Relaxed point defects in DyCuSi (P63/mmc)

Each is one defect in a periodic cell, named by the atoms that it adds and removes. Nearby atoms may have rearranged, and its site needn't be the most stable one. Unless it was free, the lattice is the bulk crystal's, which may come from another functional.

One interstitial H atom (Cu6Dy6HSi6), relaxed in r2SCAN with the lattice free:
19
Lattice="-6.1021 -3.523 0 6.1021 -3.523 0 0 0 7.7704" pbc="T T T"
Dy -0.001 -6.989 0.028
Dy -2.015 -3.501 0.028
Dy 2.013 -3.501 0.028
Si -2.059 -5.852 1.918
Si 2.057 -5.852 1.918
Si -0.001 -2.288 1.918
Cu -4.069 -4.664 1.983
Cu -0.001 -4.664 2.028
Cu 4.067 -4.664 1.983
H -0.001 -4.664 3.686
Dy -0.001 -6.962 3.906
Dy -1.991 -3.515 3.906
Dy 1.989 -3.515 3.906
Si -4.069 -4.664 5.829
Si 4.067 -4.664 5.829
Cu -2.044 -5.843 5.858
Cu 2.043 -5.843 5.858
Cu -0.001 -2.304 5.858
Si -0.001 -4.664 5.956
